Relaxed structures: Fm-3m Ag(110) on Cmc21 BaZnF4(010)

2 cells of Ag(110) on 1 of BaZnF4(010), with [001] along [100]; the film is strained by +3.2% and −0.2% in the plane and −1.1% along its normal. The learned potential PET-MAD placed the film on the substrate, for up to three pairs of terminations. DFT then relaxed up to 6 Å on each side of the interface, with the rest of the substrate held and the rest of the film rigid, and the same atoms of each slab alone.

The interface (16 Ag, 6 Ba, 24 F and 6 Zn atoms), relaxed in r2SCAN+rVV10:
52
Lattice="4.2128 0 0 0 5.7647 0 0 0 46.08" pbc="T T F"
F 2.104 4.337 7.039
F 2.106 1.526 7.467
Ba 4.21 2.943 7.979
Zn 2.106 5.641 8.478
F 0.001 5.594 8.733
F 2.108 3.821 9.564
F 2.107 0.862 10.226
F 0.001 2.649 10.967
Zn 2.106 2.677 11.162
Ba 0 5.754 11.942
F 2.106 4.236 12.332
F 2.106 1.475 12.736
F 0 4.358 14.163
F 0 1.354 14.568
Ba 2.106 2.872 14.957
Zn 0 5.557 15.75
F 2.106 5.519 15.923
F 0 3.696 16.631
F 0 0.813 17.431
F 2.106 2.636 18.14
Zn 0 2.674 18.313
Ba 2.106 5.754 19.106
F 0 4.236 19.495
F 0 1.475 19.899
F 2.106 4.358 21.327
F 2.106 1.354 21.731
Ba 0 2.864 22.135
Zn 2.106 5.556 22.901
F 4.212 5.517 23.092
F 2.106 3.724 23.821
F 2.105 0.876 24.535
F 4.212 2.665 25.335
Zn 2.105 2.707 25.519
Ba 4.211 5.762 26.195
F 2.104 4.318 26.607
F 2.105 1.43 26.995
Ag 2.085 4.221 29.314
Ag 2.084 1.344 29.384
Ag 4.191 2.786 30.607
Ag 4.191 5.651 30.576
Ag 2.084 1.326 32.115
Ag 2.085 4.207 32.092
Ag 4.191 2.763 33.499
Ag 4.191 5.642 33.486
Ag 2.084 1.317 34.93
Ag 2.084 4.199 34.93
Ag 4.19 2.762 36.324
Ag 4.19 5.644 36.324
Ag 2.082 1.317 37.823
Ag 2.082 4.2 37.823
Ag 4.186 2.757 39.095
Ag 4.186 5.64 39.095

The slab of Cmc21 BaZnF4(010) alone (6 Ba, 24 F and 6 Zn atoms), relaxed in r2SCAN+rVV10:
36
Lattice="4.2128 0 0 0 5.7647 0 0 0 33.6" pbc="T T F"
F 2.104 4.337 6.807
F 2.106 1.526 7.235
Ba 4.21 2.943 7.747
Zn 2.106 5.641 8.246
F 0.001 5.594 8.501
F 2.108 3.821 9.332
F 2.107 0.862 9.995
F 0.001 2.649 10.735
Zn 2.106 2.677 10.93
Ba 0 5.754 11.71
F 2.106 4.236 12.1
F 2.106 1.475 12.504
F 0 4.358 13.931
F 0 1.354 14.336
Ba 2.106 2.872 14.725
Zn 0 5.557 15.518
F 2.106 5.519 15.691
F 0 3.696 16.399
F 0 0.813 17.199
F 2.106 2.636 17.908
Zn 0 2.674 18.081
Ba 2.106 5.754 18.874
F 0 4.236 19.263
F 0 1.475 19.667
F 2.106 4.358 21.095
F 2.106 1.354 21.499
Ba 4.211 2.862 21.924
Zn 2.106 5.559 22.665
F 0.001 5.528 22.886
F 2.108 3.758 23.62
F 2.106 0.945 24.262
F 0.001 2.721 25.104
Zn 2.108 2.757 25.365
Ba 4.212 0.052 25.847
F 2.107 4.405 26.378
F 2.108 1.451 26.793

The strained slab of Fm-3m Ag(110) alone (16 Ag atoms), relaxed in r2SCAN+rVV10:
16
Lattice="4.2128 0 0 0 5.7647 0 0 0 23.04" pbc="T T F"
Ag 2.08 1.28 6.638
Ag 2.077 4.162 6.638
Ag 4.186 2.727 7.907
Ag 4.186 5.609 7.906
Ag 2.08 1.292 9.415
Ag 2.08 4.174 9.414
Ag 4.186 2.733 10.799
Ag 4.189 5.615 10.797
Ag 2.082 1.288 12.238
Ag 2.082 4.17 12.238
Ag 4.188 2.732 13.632
Ag 4.188 5.615 13.632
Ag 2.08 1.288 15.131
Ag 2.08 4.171 15.131
Ag 4.184 2.728 16.402
Ag 4.184 5.611 16.402
